Relaxed crystal structures

Li2NiMn3O8 (P4332), relaxed in r2SCAN+U:
{"group": "P4_332", "cell": {"a": 8.17}, "sites": [["Li", "8c", 0.5036, 0.5036, 0.5036], ["Ni", "4a", 0.125, 0.125, 0.125], ["Mn", "12d", 0.125, 0.6207, 0.6293], ["O", "8c", 0.3655, 0.3655, 0.3655], ["O", "24e", 0.1, 0.8745, 0.1073]]}

LiCuZnMn3O8 (P213), relaxed in r2SCAN+U:
{"group": "P2_13", "cell": {"a": 8.213}, "sites": [["Cu", "4a", 0.506, 0.506, 0.506], ["Zn", "4a", 0.7456, 0.7456, 0.7456], ["Li", "4a", 0.1237, 0.1237, 0.1237], ["Mn", "12b", 0.1264, 0.6252, 0.627], ["O", "4a", 0.3639, 0.3639, 0.3639], ["O", "4a", 0.8854, 0.8854, 0.8854], ["O", "12b", 0.1023, 0.873, 0.1083], ["O", "12b", 0.8763, 0.3521, 0.8573]]}

LiCoMn3O8 (P213), relaxed in r2SCAN+U:
{"group": "P2_13", "cell": {"a": 8.051}, "sites": [["Li", "4a", 0.5006, 0.5006, 0.5006], ["Co", "4a", 0.1245, 0.1245, 0.1245], ["Mn", "12b", 0.1236, 0.6262, 0.6215], ["O", "4a", 0.3615, 0.3615, 0.3615], ["O", "4a", 0.8899, 0.8899, 0.8899], ["O", "12b", 0.111, 0.8884, 0.1103], ["O", "12b", 0.8627, 0.362, 0.8615]]}

LiZn2CoMn2O8 (P43212), relaxed in r2SCAN+U:
{"group": "P4_32_12", "cell": {"a": 8.156, "c": 8.163}, "sites": [["Li", "4a", 0.6219, 0.6219, 0], ["Co", "4a", 0.1288, 0.1288, 0], ["Mn", "8b", 0.8726, 0.6248, 0.2516], ["Zn", "8b", 0.2561, 0.5023, 0.1287], ["O", "8b", 0.1138, 0.3649, 0.9889], ["O", "8b", 0.8514, 0.8735, 0.7348], ["O", "8b", 0.8563, 0.1031, 0.4995], ["O", "8b", 0.6223, 0.1084, 0.7269]]}

LiMg2CoMn2O8 (P43212), relaxed in r2SCAN+U:
{"group": "P4_32_12", "cell": {"a": 8.193, "c": 8.184}, "sites": [["Li", "4a", 0.6216, 0.6216, 0], ["Co", "4a", 0.1301, 0.1301, 0], ["Mn", "8b", 0.8724, 0.6237, 0.2526], ["Mg", "8b", 0.2546, 0.5017, 0.1284], ["O", "8b", 0.1143, 0.3657, 0.9895], ["O", "8b", 0.849, 0.8714, 0.7352], ["O", "8b", 0.8554, 0.1011, 0.4969], ["O", "8b", 0.6205, 0.1079, 0.7251]]}

LiMgZnCoMn2O8 (P43), relaxed in r2SCAN+U:
{"group": "P4_3", "cell": {"a": 8.174, "c": 8.175}, "sites": [["Li", "4a", 0.6225, 0.121, 0], ["Co", "4a", 0.1291, 0.63, 0], ["Mn", "4a", 0.8727, 0.1241, 0.252], ["Mn", "4a", 0.6244, 0.3725, 0.7478], ["Zn", "4a", 0.2551, 0.0026, 0.1287], ["Mg", "4a", 0.5015, 0.756, 0.8716], ["O", "4a", 0.1141, 0.8659, 0.9892], ["O", "4a", 0.365, 0.6142, 0.0109], ["O", "4a", 0.851, 0.3734, 0.7353], ["O", "4a", 0.8716, 0.3495, 0.2656], ["O", "4a", 0.8566, 0.6025, 0.4983], ["O", "4a", 0.1016, 0.3549, 0.5016], ["O", "4a", 0.6205, 0.6078, 0.7255], ["O", "4a", 0.1086, 0.1221, 0.2736]]}

LiMgZnCoMn2O8 (P43), relaxed in HSE06:
{"group": "P4_3", "cell": {"a": 8.155, "c": 8.152}, "sites": [["Li", "4a", 0.6226, 0.1211, 0], ["Co", "4a", 0.1304, 0.6309, 0.0001], ["Mn", "4a", 0.8722, 0.1235, 0.253], ["Mn", "4a", 0.6234, 0.3727, 0.7471], ["Zn", "4a", 0.2557, 0.0029, 0.1292], ["Mg", "4a", 0.5017, 0.7562, 0.8715], ["O", "4a", 0.1141, 0.8654, 0.9893], ["O", "4a", 0.3653, 0.6142, 0.0109], ["O", "4a", 0.8484, 0.3731, 0.7343], ["O", "4a", 0.8706, 0.3476, 0.2666], ["O", "4a", 0.8548, 0.6004, 0.4978], ["O", "4a", 0.1, 0.3539, 0.5028], ["O", "4a", 0.6191, 0.6073, 0.7236], ["O", "4a", 0.1076, 0.1215, 0.2761]]}

LiMgZnCoMn2O8 (P212121), relaxed in r2SCAN+U:
{"group": "P2_12_12_1", "cell": {"a": 8.173, "b": 8.177, "c": 8.185}, "sites": [["Li", "4a", 0.502, 0.5033, 0.5015], ["Zn", "4a", 0.7469, 0.7481, 0.7461], ["Mg", "4a", 0.126, 0.1288, 0.1222], ["Co", "4a", 0.1256, 0.6205, 0.6322], ["Mn", "4a", 0.6322, 0.1239, 0.6243], ["Mn", "4a", 0.6215, 0.6307, 0.1297], ["O", "4a", 0.3653, 0.3647, 0.3659], ["O", "4a", 0.885, 0.8846, 0.8856], ["O", "4a", 0.1014, 0.8761, 0.1096], ["O", "4a", 0.111, 0.101, 0.8749], ["O", "4a", 0.8762, 0.1087, 0.1023], ["O", "4a", 0.8755, 0.3521, 0.8557], ["O", "4a", 0.8586, 0.8766, 0.3498], ["O", "4a", 0.3504, 0.8563, 0.8746]]}

LiMgZnCoMn2O8 (Pmn21), relaxed in r2SCAN+U:
{"group": "Pmn2_1", "cell": {"a": 5.769, "b": 5.806, "c": 8.174}, "sites": [["Mg", "2a", 0, -0.0031, 0.25], ["Co", "2a", 0, 0.5013, 0.2526], ["Li", "2a", 0, 0.249, 0.6367], ["Zn", "2a", 0, 0.752, 0.8666], ["Mn", "4b", 0.2465, 0.7404, 0.4981], ["O", "4b", 0.23, 0.7336, 0.2715], ["O", "4b", 0.2275, 0.2622, 0.2321], ["O", "2a", 0, 0.9551, 0.5026], ["O", "2a", 0, 0.5194, 0.4874], ["O", "2a", 0, 0.0397, -0.0018], ["O", "2a", 0, 0.483, 0.0158]]}

LiMgZnCoMn2O8 (Cmc21), relaxed in r2SCAN+U:
{"group": "Cmc2_1", "cell": {"a": 5.755, "b": 9.891, "c": 9.471}, "sites": [["Li", "4a", 0, -0.0042, 0.55], ["Mg", "4a", 0, 0.3338, 0.5448], ["Zn", "4a", 0, 0.3295, 0.9387], ["Co", "4a", 0, 0.1687, 0.2654], ["Mn", "8b", 0.2497, 0.9187, 0.2638], ["O", "4a", 0, 0.0005, 0.3634], ["O", "4a", 0, 0.336, 0.1574], ["O", "4a", 0, 0.4846, 0.3806], ["O", "8b", 0.7236, 0.7617, 0.3824], ["O", "4a", 0, 0.1559, 0.6579], ["O", "8b", 0.2375, 0.9221, 0.6576]]}

Li2Zn4Co2Mn3TiO16 (P21), relaxed in r2SCAN+U:
{"group": "P2_1", "cell": {"a": 8.208, "b": 8.205, "c": 8.173, "beta": 90.08}, "sites": [["Li", "2a", 0.6183, 0, 0.6175], ["Li", "2a", 0.1203, 0.7549, 0.8745], ["Co", "2a", 0.1265, 0.0056, 0.1288], ["Co", "2a", 0.6299, 0.754, 0.3723], ["Ti", "2a", 0.6354, 0.2478, 0.8695], ["Mn", "2a", 0.3708, 0.0052, 0.8752], ["Mn", "2a", 0.8725, 0.7525, 0.6248], ["Mn", "2a", 0.1255, 0.5032, 0.6274], ["Zn", "2a", 0.5015, 0.1334, 0.2556], ["Zn", "2a", 0.7573, 0.8761, 1.0014], ["Zn", "2a", 0.2551, 0.8761, 0.505], ["Zn", "2a", -0.0041, 0.6228, 0.2476], ["O", "2a", 0.3624, 0.9973, 0.1119], ["O", "2a", 0.6176, 0.7399, 0.1378], ["O", "2a", 0.1128, 0.0159, 0.3654], ["O", "2a", 0.8641, 0.7662, 0.387], ["O", "2a", 0.8753, 0.7382, 0.8513], ["O", "2a", 0.3509, 0.4891, 0.6274], ["O", "2a", 0.8609, 0.2683, 0.8705], ["O", "2a", 0.3731, 0.0205, 0.6478], ["O", "2a", 0.1045, 0.5054, 0.8562], ["O", "2a", 0.3548, 0.2535, 0.3961], ["O", "2a", 0.857, 0.5019, 0.1032], ["O", "2a", 0.6021, 0.2565, 0.6385], ["O", "2a", 0.1074, 0.7307, 0.6211], ["O", "2a", 0.1225, 0.4807, 0.3913], ["O", "2a", 0.6238, 0.2777, 0.1116], ["O", "2a", 0.6079, 0.0198, 0.8807]]}

LiZn2CoMn2O8 (P212121), relaxed in r2SCAN+U:
{"group": "P2_12_12_1", "cell": {"a": 8.194, "b": 8.201, "c": 8.211}, "sites": [["Li", "4a", 0.503, 0.5042, 0.502], ["Zn", "4a", 0.7457, 0.7476, 0.7452], ["Zn", "4a", 0.1266, 0.1312, 0.1203], ["Co", "4a", 0.1254, 0.6187, 0.6341], ["Mn", "4a", 0.6331, 0.1241, 0.6223], ["Mn", "4a", 0.6208, 0.6324, 0.1291], ["O", "4a", 0.3658, 0.3658, 0.367], ["O", "4a", 0.8845, 0.8837, 0.8844], ["O", "4a", 0.0994, 0.8726, 0.1089], ["O", "4a", 0.1103, 0.0989, 0.8718], ["O", "4a", 0.8743, 0.1082, 0.0996], ["O", "4a", 0.8772, 0.3494, 0.8549], ["O", "4a", 0.8577, 0.8794, 0.3476], ["O", "4a", 0.3484, 0.8553, 0.8792]]}

LiZn2CoMn2O8 (Cmc21), relaxed in r2SCAN+U:
{"group": "Cmc2_1", "cell": {"a": 5.752, "b": 9.902, "c": 9.498}, "sites": [["Li", "4a", 0, -0.0049, 0.55], ["Zn", "4a", 0, 0.3327, 0.5522], ["Zn", "4a", 0, 0.3282, 0.9419], ["Co", "4a", 0, 0.1705, 0.2665], ["Mn", "8b", 0.2502, 0.9202, 0.2652], ["O", "4a", 0, 0.0022, 0.3639], ["O", "4a", 0, 0.3373, 0.1588], ["O", "4a", 0, 0.4871, 0.3797], ["O", "8b", 0.7237, 0.7629, 0.3829], ["O", "4a", 0, 0.1541, 0.6593], ["O", "8b", 0.236, 0.9208, 0.6583]]}

LiZn2CoMn2O8 (C2221), relaxed in r2SCAN+U:
{"group": "C222_1", "cell": {"a": 11.514, "b": 11.567, "c": 8.156}, "sites": [["Li", "4a", 0.6291, 0, 0], ["Li", "4b", 0, 0.876, 0.25], ["Mn", "4a", 0.1264, 0, 0], ["Mn", "4b", 0, 0.3746, 0.25], ["Co", "8c", 0.7482, 0.873, 0.2535], ["Mn", "8c", 0.627, 0.7501, 0.0004], ["Zn", "8c", 0.3778, 0.1248, 0.1315], ["Zn", "8c", 0.3729, 0.3803, 0.877], ["O", "8c", 0.2389, 0.1249, 0.99], ["O", "8c", 0.3755, 0.2394, 0.7385], ["O", "8c", 0.8636, 0.0109, 0.7311], ["O", "8c", 0.4902, 0.8622, 0.4833], ["O", "8c", 0.4805, 0.622, 0.4966], ["O", "8c", 0.3794, 0.9803, 0.2494], ["O", "8c", 0.367, 0.7427, 0.7262], ["O", "8c", 0.2588, 0.8649, 0.4784]]}
